Relaxed surfaces of NdCsCuTe3 (R3m)

Miller indices refer to the conventional cell with roughly a = 4.4 Å, c = 37.8 Å. A slab's termination, or an adsorbate's site, needn't be the most stable one. Unless it was free, the lattice is the bulk crystal's, which may come from another functional.

A (01-12) slab (8 Cs, 8 Cu, 8 Nd and 24 Te atoms), relaxed in r2SCAN+rVV10 with the first 20 atoms held:
48
Lattice="8.8543 0 0 0 12.6245 0 0 0 30.7139" pbc="T T F"
Te 0 12.368 12.559
Te 4.427 12.368 12.559
Cu 0 2.276 13.083
Cu 4.427 2.276 13.083
Nd 2.214 10.326 13.442
Nd 6.641 10.326 13.442
Te 0 8.274 14.323
Te 4.427 8.274 14.323
Cs 2.214 5.308 15.015
Cs 6.641 5.308 15.015
Te 0 2.307 15.699
Te 4.427 2.307 15.699
Te 2.214 11.592 16.314
Te 6.641 11.592 16.314
Cu 2.214 1.5 16.837
Cu 6.641 1.5 16.837
Nd 0 9.549 17.197
Nd 4.427 9.549 17.197
Te 2.214 7.498 18.078
Te 6.641 7.498 18.078
Te 2.174 11.787 7.225
Te 6.601 11.787 7.225
Te 2.587 1.292 8.951
Te 7.014 1.292 8.953
Nd 4.418 11.325 9.506
Nd 8.845 11.325 9.506
Te 2.239 9.249 10.475
Te 6.667 9.249 10.475
Cs 0.018 6.232 10.8
Cs 4.446 6.233 10.8
Cu 1.207 1.27 10.994
Cu 5.626 1.275 10.99
Te 2.229 3.293 12.107
Te 6.656 3.292 12.106
Cs 4.421 4.536 18.72
Cs 8.848 4.536 18.72
Te 2.205 1.628 19.417
Te 6.632 1.628 19.417
Cu 4.417 0.404 19.639
Cu 8.844 0.405 19.639
Te 0 10.583 20.322
Te 4.427 10.583 20.323
Nd 2.214 8.437 20.939
Nd 6.641 8.437 20.939
Te 0 6.561 22.116
Te 4.428 6.561 22.116
Cs 2.216 3.675 22.598
Cs 6.643 3.675 22.598

A (01-12) slab (8 Cs, 8 Cu, 8 Nd and 24 Te atoms), relaxed in r2SCAN+rVV10 with the first 22 atoms held:
48
Lattice="8.8543 0 0 0 12.6245 0 0 0 31.3985" pbc="T T F"
Te 0 12.368 12.559
Te 4.427 12.368 12.559
Cu 0 2.276 13.083
Cu 4.427 2.276 13.083
Nd 2.214 10.326 13.442
Nd 6.641 10.326 13.442
Te 0 8.274 14.323
Te 4.427 8.274 14.323
Cs 2.214 5.308 15.015
Cs 6.641 5.308 15.015
Te 0 2.307 15.699
Te 4.427 2.307 15.699
Te 2.214 11.592 16.314
Te 6.641 11.592 16.314
Cu 2.214 1.5 16.837
Cu 6.641 1.5 16.837
Nd 0 9.549 17.197
Nd 4.427 9.549 17.197
Te 2.214 7.498 18.078
Te 6.641 7.498 18.078
Cs 0 4.532 18.769
Cs 4.427 4.532 18.769
Te 2.353 0.897 8.545
Te 6.501 0.897 8.545
Nd 4.427 11.362 9.657
Nd 0 11.7 9.7
Te 0 2.436 9.982
Te 2.143 9.387 10.282
Te 6.711 9.387 10.282
Cs 0 6.399 10.793
Cs 4.427 6.387 10.807
Cu 3.133 1.308 10.939
Cu 5.721 1.308 10.939
Te 2.134 3.379 11.985
Te 6.721 3.379 11.985
Te 2.106 1.632 19.374
Te 6.748 1.632 19.374
Cu 0 0.336 19.687
Cu 4.427 0.492 19.672
Te 4.427 10.616 20.158
Te 0 10.566 20.338
Nd 2.246 8.504 20.925
Nd 6.608 8.504 20.925
Te 4.427 1.878 21.742
Te 0 6.698 22.057
Te 4.427 6.838 22.357
Cs 2.148 4.127 23.269
Cs 6.706 4.127 23.269

A (0001) slab (1 Cs, 1 Cu, 1 Nd and 3 Te atoms), relaxed in r2SCAN+rVV10 with the first 2 atoms held:
6
Lattice="4.4272 0 0 -2.2136 3.834 0 0 0 26.1568" pbc="T T F"
Cs 0 2.556 11.55
Te 0 0 14.315
Cu 0 0 8.506
Te 2.214 1.278 8.611
Nd 2.214 1.278 16.226
Te 0 2.556 18.025

A (01-15) slab (5 Cs, 5 Cu, 5 Nd and 15 Te atoms), relaxed in r2SCAN+rVV10 with the first 10 atoms held:
30
Lattice="4.4272 0 0 2.2136 13.9168 0 0 0 31.1914" pbc="T T F"
Cu 2.214 13.165 12.783
Te 4.427 9.107 15.002
Nd 2.214 6.902 15.301
Te 2.214 12.489 15.311
Cs 2.214 1.646 15.462
Te 4.427 4.689 15.596
Cu 4.427 11.404 16.189
Te 2.214 7.346 18.408
Nd 4.427 5.142 18.707
Te 4.427 10.728 18.717
Te 4.427 12.78 7.851
Cs 2.214 5.329 8.386
Te 4.427 8.489 8.61
Nd 2.214 10.751 8.652
Te 4.427 2.032 8.805
Cu 2.214 0.903 9.439
Te 2.214 10.822 11.681
Nd 4.427 8.613 11.832
Te 2.214 0.281 11.974
Te 2.214 6.414 12.122
Cs 4.427 3.379 12.175
Te 2.214 2.876 18.974
Cs 2.214 13.731 19.022
Cu 2.214 9.705 19.508
Cu 4.427 7.894 21.784
Te 4.427 5.388 21.933
Nd 2.214 3.131 22.003
Te 2.214 9.097 21.982
Te 4.427 1.107 22.693
Cs 4.427 11.982 22.81

A (01-18) slab (5 Cs, 5 Cu, 5 Nd and 15 Te atoms), relaxed in r2SCAN+rVV10 with the first 11 atoms held:
30
Lattice="4.4272 0 0 0 16.0429 0 0 0 30.1326" pbc="T T F"
Te 2.214 10.337 12.721
Nd 0 12.562 12.903
Te 2.214 14.78 13.079
Te 0 1.976 14.099
Cu 2.214 0.73 14.727
Cs 2.214 4.948 14.899
Te 0 7.894 15.676
Nd 2.214 10.119 15.858
Te 0 12.337 16.033
Te 2.214 15.576 17.054
Cu 0 14.33 17.682
Te 0 6.667 8.514
Cs 2.214 9.987 8.834
Cu 2.214 5.812 9.287
Te 0 1.323 9.64
Te 0 13.015 9.681
Nd 2.214 15.227 10.085
Te 2.214 4.187 11.189
Cu 0 2.894 11.671
Cs 0 7.335 12.106
Cs 0 2.368 18.069
Te 2.214 5.4 18.585
Nd 0 7.639 18.923
Te 2.214 9.876 19.022
Cu 2.214 12.322 19.52
Te 0 13.401 20.023
Nd 2.214 4.979 21.632
Cs 2.214 15.852 21.838
Te 0 2.776 21.86
Te 0 7.145 22.003
